Relaxed point defects in ScZr3C2 (P-3m1)

Each is one defect in a periodic cell, named by the atoms that it adds and removes. Nearby atoms may have rearranged, and its site needn't be the most stable one. Unless it was free, the lattice is the bulk crystal's, which may come from another functional.

O in place of one C atom (C47OSc24Zr72, net moment 17.3 μB), relaxed in r2SCAN:
144
Lattice="0 0 -21.6507 10.012 5.7804 -21.6507 10.012 -5.7804 21.6507" pbc="T T T"
C 8.337 4.813 -37.958
C 10.014 3.849 -35.136
Zr 8.432 4.868 -33.882
Zr 10.014 3.955 -31.069
Zr 6.676 3.855 -30.987
C 8.34 4.815 -29.815
Zr 5.055 2.918 -28.364
Zr 8.298 2.919 -28.364
Zr 11.729 2.919 -28.364
C 10.014 3.846 -26.993
C 6.678 3.855 -27.024
Zr 3.336 1.926 -25.807
Zr 6.676 1.912 -25.795
Zr 10.014 1.931 -25.807
Zr 13.351 1.912 -25.795
Zr 8.362 4.828 -25.788
Sc 6.698 3.867 -23.023
Sc 1.625 0.938 -22.937
Sc 5.062 0.939 -22.939
Sc 8.296 0.931 -22.939
Sc 11.732 0.931 -22.939
Sc 14.966 0.938 -22.939
Sc 10.013 3.908 -22.938
O 0.001 0.001 -21.651
C 6.676 0.001 -21.65
C 13.351 0.001 -21.65
Sc 6.672 1.868 -20.362
Sc 13.356 1.868 -20.362
Sc 8.391 4.844 -20.364
Sc 3.318 1.915 -20.277
Sc 10.014 1.952 -20.277
Zr 1.653 0.954 -17.512
Zr 5.022 0.957 -17.505
Zr 8.331 0.956 -17.505
Zr 11.696 0.956 -17.505
Zr 15.006 0.957 -17.505
Zr 6.679 3.856 -17.493
Zr 10.014 3.875 -17.511
C 1.678 -0.967 -16.307
C 4.998 -0.968 -16.308
C 8.354 -0.968 -16.308
C 11.673 -0.968 -16.308
C 15.029 -0.968 -16.308
C 3.338 1.927 -16.276
C 6.676 1.939 -16.308
C 10.014 1.929 -16.276
C 13.351 1.938 -16.308
Zr 0.002 0.001 -14.894
Zr 6.676 0.001 -14.893
Zr 13.351 0.001 -14.893
Zr 3.338 0.055 -14.936
Zr 10.014 0.055 -14.936
Zr 16.689 0.055 -14.936
Zr 4.961 2.864 -14.936
Zr 8.393 2.865 -14.936
Zr 11.635 2.865 -14.936
C 6.677 -1.932 -13.485
C 13.351 -1.932 -13.485
C 1.675 0.967 -13.485
C 5.002 0.967 -13.485
C 8.35 0.968 -13.485
C 11.677 0.968 -13.485
C 15.025 0.967 -13.485
Zr 3.339 1.928 -12.313
Zr 10.014 1.928 -12.313
Zr 1.584 -0.912 -12.231
Zr 5.094 -0.912 -12.231
Zr 8.258 -0.912 -12.231
Zr 11.769 -0.912 -12.231
Zr 14.933 -0.912 -12.231
Zr 6.676 1.828 -12.231
Zr 13.351 1.828 -12.231
C 0.002 0.001 -10.825
C 6.676 0.001 -10.825
C 13.351 0.001 -10.825
Zr 6.676 -1.826 -9.419
Zr 13.351 -1.826 -9.419
Zr 1.584 0.914 -9.419
Zr 5.094 0.914 -9.419
Zr 8.258 0.914 -9.419
Zr 11.769 0.914 -9.419
Zr 14.933 0.914 -9.419
Zr 3.339 -1.926 -9.336
Zr 10.014 -1.926 -9.336
C 1.675 -0.965 -8.164
C 5.002 -0.965 -8.164
C 8.35 -0.966 -8.164
C 11.677 -0.966 -8.164
C 15.025 -0.965 -8.164
C 6.677 1.934 -8.164
C 13.351 1.934 -8.164
Zr 0.002 0.001 -6.755
Zr 6.676 0.001 -6.757
Zr 13.351 0.001 -6.757
Zr 4.961 -2.862 -6.714
Zr 8.393 -2.863 -6.713
Zr 11.635 -2.863 -6.713
Zr 3.338 -0.053 -6.713
Zr 10.014 -0.053 -6.714
Zr 16.689 -0.053 -6.713
C 3.338 -1.925 -5.373
C 10.014 -1.928 -5.373
C 6.676 -1.937 -5.342
C 13.351 -1.937 -5.342
C 1.678 0.969 -5.342
C 4.998 0.97 -5.342
C 8.354 0.97 -5.342
C 11.673 0.97 -5.342
C 15.029 0.97 -5.342
Zr 6.679 -3.854 -4.156
Zr 10.014 -3.873 -4.138
Zr 1.653 -0.952 -4.139
Zr 5.022 -0.955 -4.145
Zr 8.331 -0.954 -4.144
Zr 11.696 -0.954 -4.145
Zr 15.006 -0.955 -4.144
Sc 10.014 -1.951 -1.372
Sc 3.318 -1.913 -1.372
Sc 8.391 -4.843 -1.287
Sc 6.672 -1.866 -1.288
Sc 13.356 -1.866 -1.288
Sc 10.014 -3.906 1.287
Sc 1.625 -0.935 1.288
Sc 5.062 -0.936 1.289
Sc 8.295 -0.929 1.289
Sc 11.732 -0.929 1.289
Sc 14.966 -0.936 1.289
Sc 6.698 -3.865 1.374
Zr 8.362 -4.826 4.139
Zr 6.676 -1.91 4.146
Zr 13.351 -1.91 4.146
Zr 3.336 -1.924 4.158
Zr 10.014 -1.929 4.158
C 10.014 -3.844 5.343
C 6.678 -3.853 5.374
Zr 5.055 -2.916 6.715
Zr 8.298 -2.917 6.714
Zr 11.729 -2.917 6.714
C 8.34 -4.813 8.166
Zr 6.676 -3.853 9.338
Zr 10.014 -3.953 9.42
Zr 8.432 -4.866 12.232
C 10.014 -3.847 13.487
C 8.337 -4.811 16.309
